Relaxed structures from a DFT study of the fcc Rh(001) / 15.6 O atoms per nm² / fcc Rh(001) junction

They can include metastable forms and reference structures, such as a clean host or a free molecule. Learned potentials proposed many of the starting structures, and made any amorphous part.

The stack (9 O and 79 Rh atoms), relaxed in r2SCAN under constraints:
88
Lattice="7.6016 0 0 0 7.6016 0 0 0 32" pbc="T T F"
Rh 1.9 0 6.5
Rh 5.701 0 6.5
Rh 0 1.9 6.5
Rh 3.801 1.9 6.5
Rh 1.9 3.801 6.5
Rh 5.701 3.801 6.5
Rh 0 5.701 6.5
Rh 3.801 5.701 6.5
Rh 0 0 8.4
Rh 3.801 0 8.4
Rh 1.9 1.9 8.4
Rh 5.701 1.9 8.4
Rh 0 3.801 8.4
Rh 3.801 3.801 8.4
Rh 1.9 5.701 8.4
Rh 5.701 5.701 8.4
Rh 5.699 0.002 10.282
Rh 0 1.881 10.29
Rh 3.8 1.9 10.297
Rh 1.897 3.802 10.293
Rh 5.709 3.799 10.291
Rh 0.014 5.688 10.278
Rh 3.816 5.701 10.293
Rh 1.9 7.598 10.287
Rh 0.052 0.002 12.208
Rh 3.796 0.012 12.177
Rh 1.898 1.916 12.201
Rh 5.686 1.881 12.2
Rh 0.012 3.769 12.18
Rh 3.795 3.807 12.201
Rh 1.918 5.684 12.184
Rh 5.708 5.657 12.201
O 6.93 6.375 13.588
Rh 1.953 0.057 14.123
Rh 3.788 1.915 14.097
Rh 7.581 1.912 14.141
Rh 5.677 3.726 14.085
Rh 1.761 3.952 14.122
Rh 3.759 5.757 14.091
Rh 5.771 7.543 14.561
O 4.817 4.844 15.507
O 0.914 0.935 15.648
O 2.694 2.853 15.55
O 0.849 4.916 15.621
O 4.682 1.092 15.707
O 6.665 2.926 15.668
O 2.856 6.719 15.672
Rh 5.87 6.1 16.762
Rh 3.694 3.821 16.897
Rh 0.004 3.949 17.132
Rh 1.843 5.78 17.129
Rh 3.772 0.091 17.207
Rh 7.59 0.138 17.215
Rh 1.86 1.981 17.183
Rh 5.694 2.029 17.2
O 4.817 4.94 18.006
Rh 1.86 0.136 19.134
Rh 5.7 0.118 19.106
Rh 0.006 2.007 19.132
Rh 3.791 2.025 19.11
Rh 1.899 3.918 19.104
Rh 7.596 5.825 19.106
Rh 5.808 3.829 19.235
Rh 3.688 5.932 19.23
Rh 7.583 0.111 21.049
Rh 1.896 2.034 21.044
Rh 3.78 3.913 21.049
Rh 3.777 0.149 21.056
Rh 5.688 2.001 21.056
Rh 0.017 3.913 21.057
Rh 1.871 5.819 21.058
Rh 5.698 5.829 21.051
Rh 1.887 0.12 22.943
Rh 5.688 0.12 22.943
Rh 3.788 2.02 22.943
Rh 7.589 2.02 22.943
Rh 1.887 3.921 22.943
Rh 5.688 3.921 22.943
Rh 3.788 5.821 22.943
Rh 7.589 5.821 22.943
Rh 3.788 0.12 24.844
Rh 7.589 0.12 24.844
Rh 1.887 2.02 24.844
Rh 5.688 2.02 24.844
Rh 3.788 3.921 24.844
Rh 7.589 3.921 24.844
Rh 1.887 5.821 24.844
Rh 5.688 5.821 24.844

The stack (9 O and 79 Rh atoms), relaxed in r2SCAN under constraints:
88
Lattice="7.6016 0 0 0 7.6016 0 0 0 32" pbc="T T F"
Rh 1.9 0 6.5
Rh 5.701 0 6.5
Rh 0 1.9 6.5
Rh 3.801 1.9 6.5
Rh 1.9 3.801 6.5
Rh 5.701 3.801 6.5
Rh 0 5.701 6.5
Rh 3.801 5.701 6.5
Rh 0 0 8.4
Rh 3.801 0 8.4
Rh 1.9 1.9 8.4
Rh 5.701 1.9 8.4
Rh 0 3.801 8.4
Rh 3.801 3.801 8.4
Rh 1.9 5.701 8.4
Rh 5.701 5.701 8.4
Rh 0.006 1.904 10.293
Rh 3.799 1.903 10.286
Rh 1.902 3.806 10.297
Rh 5.7 3.811 10.286
Rh 0.001 5.699 10.297
Rh 3.804 5.689 10.293
Rh 1.893 7.6 10.299
Rh 5.701 7.596 10.286
Rh 3.803 0.014 12.194
Rh 1.881 1.903 12.195
Rh 5.703 1.894 12.19
Rh 3.791 3.823 12.203
Rh 7.599 3.788 12.189
Rh 1.908 5.717 12.195
Rh 5.702 5.679 12.197
Rh 0.018 7.591 12.2
Rh 5.653 0.057 14.05
Rh 3.85 1.86 14.053
Rh 7.574 1.89 14.118
Rh 1.916 3.781 14.092
Rh 5.683 3.783 14.147
Rh 7.573 5.717 14.085
Rh 3.807 5.736 14.201
Rh 1.968 7.574 14.171
O 0.891 4.703 15.468
O 0.967 0.951 15.6
O 3.054 2.918 15.572
O 6.487 6.638 15.57
O 6.556 2.737 15.683
O 4.774 4.753 15.681
O 2.971 6.751 15.703
Rh 2.111 1.987 16.971
Rh 0.033 3.791 17.002
Rh 7.452 7.536 16.984
Rh 3.956 3.761 17.24
Rh 5.678 5.7 17.225
Rh 3.845 7.588 17.241
Rh 5.707 1.834 17.272
O 1.231 4.984 17.948
O 1.016 0.926 18.165
Rh 5.757 0.018 19.178
Rh 3.89 1.902 19.182
Rh 2.069 3.784 19.227
Rh 5.766 3.847 19.216
Rh 3.923 5.708 19.243
Rh 0.042 5.801 19.24
Rh 7.574 2.056 19.33
Rh 2.118 7.499 19.358
Rh 0.091 0.02 21.156
Rh 3.922 0.015 21.173
Rh 1.994 1.936 21.156
Rh 5.764 1.927 21.161
Rh 0.082 3.838 21.181
Rh 3.889 3.824 21.152
Rh 2.003 5.706 21.185
Rh 5.807 5.718 21.158
Rh 1.991 0.019 23.055
Rh 5.792 0.019 23.055
Rh 0.091 1.919 23.055
Rh 3.892 1.919 23.055
Rh 1.991 3.819 23.055
Rh 5.792 3.819 23.055
Rh 0.091 5.72 23.055
Rh 3.892 5.72 23.055
Rh 0.091 0.019 24.955
Rh 3.892 0.019 24.955
Rh 1.991 1.919 24.955
Rh 5.792 1.919 24.955
Rh 0.091 3.819 24.955
Rh 3.892 3.819 24.955
Rh 1.991 5.72 24.955
Rh 5.792 5.72 24.955

One of the parted halves (4 O and 32 Rh atoms), relaxed in r2SCAN with the first 16 atoms held:
36
Lattice="7.6016 0 0 0 7.6016 0 0 0 32" pbc="T T F"
Rh 1.9 0 6.5
Rh 5.701 0 6.5
Rh 0 1.9 6.5
Rh 3.801 1.9 6.5
Rh 1.9 3.801 6.5
Rh 5.701 3.801 6.5
Rh 0 5.701 6.5
Rh 3.801 5.701 6.5
Rh 0 0 8.4
Rh 3.801 0 8.4
Rh 1.9 1.9 8.4
Rh 5.701 1.9 8.4
Rh 0 3.801 8.4
Rh 3.801 3.801 8.4
Rh 1.9 5.701 8.4
Rh 5.701 5.701 8.4
Rh 1.9 0 10.259
Rh 5.702 0 10.3
Rh 0.024 1.889 10.267
Rh 3.815 1.924 10.268
Rh 1.901 3.801 10.261
Rh 5.701 3.801 10.259
Rh 3.777 5.714 10.268
Rh 7.589 5.676 10.268
Rh 3.798 0.239 12.199
Rh 5.942 1.902 12.199
Rh 5.461 5.7 12.198
Rh 0.002 7.361 12.2
Rh 1.658 1.867 12.316
Rh 3.834 3.557 12.319
Rh 7.569 4.043 12.32
Rh 2.142 5.733 12.315
O 3.377 1.838 13.294
O 7.541 2.324 13.294
O 3.862 5.277 13.292
O 0.423 5.762 13.295

One of the parted halves (5 O and 48 Rh atoms), relaxed in r2SCAN with the first 16 atoms held:
53
Lattice="7.6016 0 0 0 7.6016 0 0 0 32" pbc="T T F"
Rh 1.9 0 23.01
Rh 5.701 0 23.01
Rh 0 1.9 23.01
Rh 3.801 1.9 23.01
Rh 1.9 3.801 23.01
Rh 5.701 3.801 23.01
Rh 0 5.701 23.01
Rh 3.801 5.701 23.01
Rh 0 0 24.91
Rh 3.801 0 24.91
Rh 1.9 1.9 24.91
Rh 5.701 1.9 24.91
Rh 0 3.801 24.91
Rh 3.801 3.801 24.91
Rh 1.9 5.701 24.91
Rh 5.701 5.701 24.91
O 5.708 1.352 14.253
O 2.452 1.916 14.251
O 5.149 5.693 14.258
O 1.886 6.258 14.257
O 0.006 3.799 14.395
Rh 1.811 0.295 15.296
Rh 7.302 1.919 15.332
Rh 4.083 1.986 15.308
Rh 1.881 3.508 15.339
Rh 5.717 4.097 15.34
Rh 3.511 5.618 15.3
Rh 0.292 5.687 15.342
Rh 5.782 7.321 15.31
Rh 0.001 0.001 17.286
Rh 3.802 3.802 17.285
Rh 3.8 7.6 17.306
Rh 1.893 1.884 17.354
Rh 5.685 1.908 17.352
Rh -0.001 3.801 17.359
Rh 1.918 5.694 17.354
Rh 5.709 5.719 17.353
Rh 1.901 0.007 19.186
Rh 0.018 1.903 19.221
Rh 3.809 1.901 19.186
Rh 1.899 3.818 19.22
Rh 5.704 3.782 19.221
Rh 3.794 5.7 19.186
Rh 7.584 5.699 19.22
Rh 5.702 7.595 19.187
Rh 0 0 21.116
Rh 3.801 0 21.116
Rh 1.904 1.902 21.118
Rh 5.702 1.897 21.119
Rh 0 3.801 21.131
Rh 3.801 3.801 21.116
Rh 1.9 5.704 21.117
Rh 5.698 5.7 21.118

One of the parted halves (4 O and 40 Rh atoms), relaxed in r2SCAN with the first 16 atoms held:
44
Lattice="7.6016 0 0 0 7.6016 0 0 0 32" pbc="T T F"
Rh 1.9 0 6.5
Rh 5.701 0 6.5
Rh 0 1.9 6.5
Rh 3.801 1.9 6.5
Rh 1.9 3.801 6.5
Rh 5.701 3.801 6.5
Rh 0 5.701 6.5
Rh 3.801 5.701 6.5
Rh 0 0 8.4
Rh 3.801 0 8.4
Rh 1.9 1.9 8.4
Rh 5.701 1.9 8.4
Rh 0 3.801 8.4
Rh 3.801 3.801 8.4
Rh 1.9 5.701 8.4
Rh 5.701 5.701 8.4
Rh 0.004 1.908 10.286
Rh 3.805 1.893 10.286
Rh 1.891 3.802 10.298
Rh 5.704 3.803 10.285
Rh 0.006 5.72 10.302
Rh 3.807 5.682 10.301
Rh 1.903 7.6 10.285
Rh 5.692 7.601 10.298
Rh 3.829 0.017 12.19
Rh 1.898 1.887 12.193
Rh 5.698 1.914 12.193
Rh 0.028 3.784 12.19
Rh 3.808 3.817 12.188
Rh 1.904 5.701 12.184
Rh 5.705 5.702 12.184
Rh 0.007 7.586 12.187
Rh 0.008 1.656 14.107
Rh 3.809 2.145 14.107
Rh 5.927 3.806 14.099
Rh 2.126 7.598 14.098
Rh 5.446 0.044 14.202
Rh 1.645 3.757 14.202
Rh 3.84 5.465 14.206
Rh 0.04 5.939 14.206
O 7.163 0.054 15.192
O 3.363 3.748 15.192
O 7.542 4.219 15.191
O 3.741 7.185 15.19

One of the parted halves (5 O and 40 Rh atoms), relaxed in r2SCAN with the first 16 atoms held:
45
Lattice="7.6016 0 0 0 7.6016 0 0 0 32" pbc="T T F"
Rh 1.9 0 23.01
Rh 5.701 0 23.01
Rh 0 1.9 23.01
Rh 3.801 1.9 23.01
Rh 1.9 3.801 23.01
Rh 5.701 3.801 23.01
Rh 0 5.701 23.01
Rh 3.801 5.701 23.01
Rh 0 0 24.91
Rh 3.801 0 24.91
Rh 1.9 1.9 24.91
Rh 5.701 1.9 24.91
Rh 0 3.801 24.91
Rh 3.801 3.801 24.91
Rh 1.9 5.701 24.91
Rh 5.701 5.701 24.91
O 1.348 0.016 16.154
O 6.257 3.788 16.16
O 1.921 4.357 16.156
O 5.686 7.05 16.156
O 3.801 1.9 16.295
Rh 4.098 0.02 17.239
Rh 7.312 0.078 17.201
Rh 1.919 1.604 17.239
Rh 5.685 2.198 17.243
Rh 0.297 3.724 17.196
Rh 3.508 3.783 17.242
Rh 5.63 5.415 17.208
Rh 1.979 5.995 17.2
Rh -0.001 1.901 19.176
Rh 0.001 5.7 19.201
Rh 3.801 5.702 19.178
Rh 5.717 0.004 19.253
Rh 3.8 1.9 19.258
Rh 1.885 3.797 19.255
Rh 5.696 3.817 19.255
Rh 1.905 7.586 19.255
Rh 3.784 0.003 21.133
Rh 7.593 0.002 21.104
Rh 1.903 1.918 21.134
Rh 5.699 1.882 21.134
Rh 0.009 3.799 21.104
Rh 3.817 3.798 21.133
Rh 1.901 5.71 21.104
Rh 5.7 5.692 21.104

One of the parted halves (6 O and 40 Rh atoms), relaxed in r2SCAN with the first 16 atoms held:
46
Lattice="7.6016 0 0 0 7.6016 0 0 0 32" pbc="T T F"
Rh 1.9 0 6.5
Rh 5.701 0 6.5
Rh 0 1.9 6.5
Rh 3.801 1.9 6.5
Rh 1.9 3.801 6.5
Rh 5.701 3.801 6.5
Rh 0 5.701 6.5
Rh 3.801 5.701 6.5
Rh 0 0 8.4
Rh 3.801 0 8.4
Rh 1.9 1.9 8.4
Rh 5.701 1.9 8.4
Rh 0 3.801 8.4
Rh 3.801 3.801 8.4
Rh 1.9 5.701 8.4
Rh 5.701 5.701 8.4
Rh 5.707 0.005 10.281
Rh 3.796 1.895 10.296
Rh 7.599 1.898 10.264
Rh 1.909 3.809 10.307
Rh 5.698 3.79 10.287
Rh 3.819 5.718 10.333
Rh 7.596 5.697 10.295
Rh 1.89 7.598 10.287
Rh 0.022 0.006 12.136
Rh 5.707 1.92 12.134
Rh 3.812 0.003 12.204
Rh 1.893 1.87 12.171
Rh 3.792 3.808 12.206
Rh 7.568 3.792 12.174
Rh 1.906 5.691 12.202
Rh 5.705 5.712 12.206
Rh 3.811 1.975 14.096
Rh 1.725 3.625 14.093
Rh 0.076 5.716 14.095
Rh 5.742 0.042 14.182
Rh 0.842 0.846 14.481
Rh 6.531 2.746 14.483
Rh 4.69 4.798 14.478
Rh 2.879 6.603 14.473
O 2.65 0.724 15.204
O 6.415 4.56 15.194
O 2.897 4.815 15.185
O 5.244 1.55 15.388
O 0.654 2.567 15.41
O 7.254 7.151 15.387

One of the parted halves (3 O and 40 Rh atoms), relaxed in r2SCAN with the first 16 atoms held:
43
Lattice="7.6016 0 0 0 7.6016 0 0 0 32" pbc="T T F"
Rh 1.9 0 23.01
Rh 5.701 0 23.01
Rh 0 1.9 23.01
Rh 3.801 1.9 23.01
Rh 1.9 3.801 23.01
Rh 5.701 3.801 23.01
Rh 0 5.701 23.01
Rh 3.801 5.701 23.01
Rh 0 0 24.91
Rh 3.801 0 24.91
Rh 1.9 1.9 24.91
Rh 5.701 1.9 24.91
Rh 0 3.801 24.91
Rh 3.801 3.801 24.91
Rh 1.9 5.701 24.91
Rh 5.701 5.701 24.91
O 6.095 3.744 16.244
O 5.745 7.189 16.22
O 2.204 7.6 16.298
Rh 4.021 0.037 17.19
Rh 5.668 5.502 17.228
Rh 7.395 0.015 17.297
Rh 1.899 1.731 17.309
Rh 5.689 2.099 17.329
Rh 0.147 3.804 17.3
Rh 1.899 5.861 17.313
Rh 3.671 3.806 17.4
Rh 1.887 0.009 19.224
Rh 5.678 0.013 19.188
Rh 0.004 1.9 19.217
Rh 3.8 1.909 19.219
Rh 1.888 3.793 19.178
Rh 5.686 3.824 19.245
Rh 0.011 5.698 19.215
Rh 3.786 5.702 19.222
Rh 3.817 0 21.122
Rh 7.588 0 21.12
Rh 1.897 1.888 21.111
Rh 5.7 1.886 21.128
Rh 0.004 3.805 21.101
Rh 3.805 3.804 21.127
Rh 1.895 5.723 21.107
Rh 5.699 5.696 21.111

One of the parted halves (5 O and 40 Rh atoms), relaxed in r2SCAN with the first 16 atoms held:
45
Lattice="7.6016 0 0 0 7.6016 0 0 0 32" pbc="T T F"
Rh 1.9 0 6.5
Rh 5.701 0 6.5
Rh 0 1.9 6.5
Rh 3.801 1.9 6.5
Rh 1.9 3.801 6.5
Rh 5.701 3.801 6.5
Rh 0 5.701 6.5
Rh 3.801 5.701 6.5
Rh 0 0 8.4
Rh 3.801 0 8.4
Rh 1.9 1.9 8.4
Rh 5.701 1.9 8.4
Rh 0 3.801 8.4
Rh 3.801 3.801 8.4
Rh 1.9 5.701 8.4
Rh 5.701 5.701 8.4
Rh 5.702 0.01 10.306
Rh 3.791 1.902 10.307
Rh 7.585 1.903 10.277
Rh 1.899 3.783 10.277
Rh 5.703 3.818 10.277
Rh 0.017 5.699 10.277
Rh 3.81 5.7 10.306
Rh 1.899 7.592 10.306
Rh -0.001 0 12.233
Rh 3.801 0 12.208
Rh 1.916 1.904 12.157
Rh 5.706 1.884 12.155
Rh 0 3.801 12.151
Rh 3.8 3.801 12.233
Rh 1.896 5.718 12.156
Rh 5.685 5.698 12.157
Rh 5.777 0.29 14.209
Rh 0.296 1.917 14.171
Rh 3.509 1.979 14.211
Rh 5.718 3.504 14.17
Rh 1.881 4.098 14.169
Rh 4.091 5.626 14.208
Rh 7.304 5.683 14.169
Rh 1.827 7.314 14.205
O 0 3.8 15.114
O 1.885 1.348 15.257
O 5.147 1.915 15.255
O 2.451 5.687 15.252
O 5.715 6.255 15.254

One of the parted halves (4 O and 40 Rh atoms), relaxed in r2SCAN with the first 16 atoms held:
44
Lattice="7.6016 0 0 0 7.6016 0 0 0 32" pbc="T T F"
Rh 1.9 0 23.01
Rh 5.701 0 23.01
Rh 0 1.9 23.01
Rh 3.801 1.9 23.01
Rh 1.9 3.801 23.01
Rh 5.701 3.801 23.01
Rh 0 5.701 23.01
Rh 3.801 5.701 23.01
Rh 0 0 24.91
Rh 3.801 0 24.91
Rh 1.9 1.9 24.91
Rh 5.701 1.9 24.91
Rh 0 3.801 24.91
Rh 3.801 3.801 24.91
Rh 1.9 5.701 24.91
Rh 5.701 5.701 24.91
O 3.854 1.489 16.217
O 0.41 1.953 16.219
O 3.39 5.648 16.219
O 7.548 6.112 16.218
Rh 7.564 0.228 17.214
Rh 2.13 1.939 17.21
Rh 1.671 5.663 17.211
Rh 3.839 7.373 17.215
Rh 5.468 1.903 17.31
Rh 7.599 3.567 17.313
Rh 3.803 4.034 17.313
Rh 5.934 5.698 17.31
Rh 1.9 0 19.221
Rh 5.701 0 19.237
Rh 3.785 1.913 19.217
Rh 7.59 1.884 19.219
Rh 1.9 3.801 19.238
Rh 5.701 3.801 19.203
Rh 0.016 5.688 19.217
Rh 3.813 5.717 19.219
Rh 0.003 0.021 21.109
Rh 1.922 1.897 21.109
Rh 5.709 1.9 21.125
Rh 3.801 3.793 21.125
Rh 7.601 3.809 21.125
Rh 1.879 5.704 21.109
Rh 5.693 5.701 21.125
Rh 3.798 7.58 21.109

One of the parted halves (4 O and 32 Rh atoms), relaxed in r2SCAN with the first 16 atoms held:
36
Lattice="7.6016 0 0 0 7.6016 0 0 0 32" pbc="T T F"
Rh 1.9 0 6.5
Rh 5.701 0 6.5
Rh 0 1.9 6.5
Rh 3.801 1.9 6.5
Rh 1.9 3.801 6.5
Rh 5.701 3.801 6.5
Rh 0 5.701 6.5
Rh 3.801 5.701 6.5
Rh 0 0 8.4
Rh 3.801 0 8.4
Rh 1.9 1.9 8.4
Rh 5.701 1.9 8.4
Rh 0 3.801 8.4
Rh 3.801 3.801 8.4
Rh 1.9 5.701 8.4
Rh 5.701 5.701 8.4
Rh 7.578 1.896 10.247
Rh 5.712 3.839 10.236
Rh 3.801 5.708 10.248
Rh 1.9 0.01 10.306
Rh 3.789 1.88 10.279
Rh 1.913 3.823 10.253
Rh 0.024 5.697 10.337
Rh 5.689 7.597 10.293
Rh 1.941 1.88 12.148
Rh 3.672 3.821 12.142
Rh 5.625 2.133 12.213
Rh 0.116 3.737 12.174
Rh 1.88 5.73 12.226
Rh 3.951 0.078 12.312
Rh 7.356 0.135 12.328
Rh 5.787 5.52 12.292
O 0.354 2.007 13.238
O 5.225 3.782 13.286
O 5.702 7.162 13.317
O 2.655 6.84 13.468

One of the parted halves (5 O and 48 Rh atoms), relaxed in r2SCAN with the first 16 atoms held:
53
Lattice="7.6016 0 0 0 7.6016 0 0 0 32" pbc="T T F"
Rh 1.9 0 23.01
Rh 5.701 0 23.01
Rh 0 1.9 23.01
Rh 3.801 1.9 23.01
Rh 1.9 3.801 23.01
Rh 5.701 3.801 23.01
Rh 0 5.701 23.01
Rh 3.801 5.701 23.01
Rh 0 0 24.91
Rh 3.801 0 24.91
Rh 1.9 1.9 24.91
Rh 5.701 1.9 24.91
Rh 0 3.801 24.91
Rh 3.801 3.801 24.91
Rh 1.9 5.701 24.91
Rh 5.701 5.701 24.91
O 2.277 1.635 14.157
O 5.416 2.275 14.235
O 0.206 7.231 14.235
O 1.104 4.462 14.313
O 3.16 6.401 14.357
Rh 6.555 0.898 14.971
Rh 0.906 2.705 15.102
Rh 2.911 4.616 15.099
Rh 4.863 6.558 15.173
Rh 1.846 0.081 15.324
Rh 3.806 1.947 15.398
Rh 7.484 5.676 15.411
Rh 5.735 3.793 15.465
Rh 7.561 0.041 17.315
Rh 1.891 1.923 17.342
Rh 5.703 1.881 17.324
Rh 7.6 3.789 17.342
Rh 1.893 5.707 17.268
Rh 3.801 7.601 17.309
Rh 3.805 3.801 17.366
Rh 5.718 5.678 17.364
Rh 1.898 0.001 19.174
Rh 5.704 0.021 19.218
Rh 3.803 1.886 19.207
Rh 1.896 3.793 19.188
Rh 5.709 3.785 19.223
Rh 0.006 5.722 19.189
Rh 3.787 5.705 19.172
Rh 0.002 1.884 19.253
Rh 1.906 1.902 21.12
Rh 5.699 1.901 21.131
Rh 0.001 3.809 21.118
Rh 3.804 3.803 21.113
Rh 1.901 5.702 21.115
Rh 5.697 5.699 21.115
Rh 0.003 7.592 21.121
Rh 3.798 7.595 21.117

One of the parted halves (6 O and 40 Rh atoms), relaxed in r2SCAN with the first 16 atoms held:
46
Lattice="7.6016 0 0 0 7.6016 0 0 0 32" pbc="T T F"
Rh 1.9 0 6.5
Rh 5.701 0 6.5
Rh 0 1.9 6.5
Rh 3.801 1.9 6.5
Rh 1.9 3.801 6.5
Rh 5.701 3.801 6.5
Rh 0 5.701 6.5
Rh 3.801 5.701 6.5
Rh 0 0 8.4
Rh 3.801 0 8.4
Rh 1.9 1.9 8.4
Rh 5.701 1.9 8.4
Rh 0 3.801 8.4
Rh 3.801 3.801 8.4
Rh 1.9 5.701 8.4
Rh 5.701 5.701 8.4
Rh 1.912 0.001 10.299
Rh 5.692 0.007 10.27
Rh 3.788 1.911 10.302
Rh 7.598 1.887 10.276
Rh 1.907 3.81 10.286
Rh 5.7 3.805 10.286
Rh 3.821 5.691 10.326
Rh 7.594 5.693 10.292
Rh 5.719 1.881 12.115
Rh 7.596 3.797 12.146
Rh 1.898 1.926 12.211
Rh 3.791 3.806 12.22
Rh 1.912 5.699 12.189
Rh 3.811 7.596 12.191
Rh 7.594 7.594 12.152
Rh 5.698 5.703 12.272
Rh 0.069 5.65 14.032
Rh 1.792 0.122 14.069
Rh 3.872 1.793 14.114
Rh 5.808 3.726 14.142
Rh 6.588 1.068 14.414
Rh 0.852 3.019 14.401
Rh 2.804 4.829 14.512
Rh 4.696 6.718 14.541
O 2.648 3.033 15.144
O 6.522 6.835 15.134
O 0.715 1.281 15.289
O 4.679 4.886 15.282
O 2.839 6.639 15.291
O 5.339 2.245 15.387

One of the parted halves (3 O and 40 Rh atoms), relaxed in r2SCAN with the first 16 atoms held:
43
Lattice="7.6016 0 0 0 7.6016 0 0 0 32" pbc="T T F"
Rh 1.9 0 23.01
Rh 5.701 0 23.01
Rh 0 1.9 23.01
Rh 3.801 1.9 23.01
Rh 1.9 3.801 23.01
Rh 5.701 3.801 23.01
Rh 0 5.701 23.01
Rh 3.801 5.701 23.01
Rh 0 0 24.91
Rh 3.801 0 24.91
Rh 1.9 1.9 24.91
Rh 5.701 1.9 24.91
Rh 0 3.801 24.91
Rh 3.801 3.801 24.91
Rh 1.9 5.701 24.91
Rh 5.701 5.701 24.91
O 3.837 2.313 16.217
O 3.423 5.757 16.245
O 0.293 1.901 16.3
Rh 2.104 1.86 17.188
Rh 3.837 3.997 17.232
Rh 7.599 0.164 17.312
Rh 5.48 1.884 17.293
Rh 0 3.643 17.315
Rh 1.769 5.698 17.306
Rh 3.808 7.406 17.331
Rh 5.838 5.694 17.395
Rh 3.779 1.889 19.191
Rh 7.59 1.89 19.224
Rh 1.889 3.805 19.218
Rh 5.717 3.798 19.221
Rh 0.001 5.708 19.174
Rh 3.82 5.678 19.245
Rh 1.894 7.595 19.23
Rh 5.698 7.601 19.206
Rh 0.001 0.012 21.111
Rh 3.8 0.014 21.129
Rh 1.925 1.9 21.113
Rh 5.697 1.9 21.126
Rh 0.003 3.779 21.107
Rh 3.798 3.805 21.11
Rh 1.89 5.696 21.099
Rh 5.691 5.698 21.127
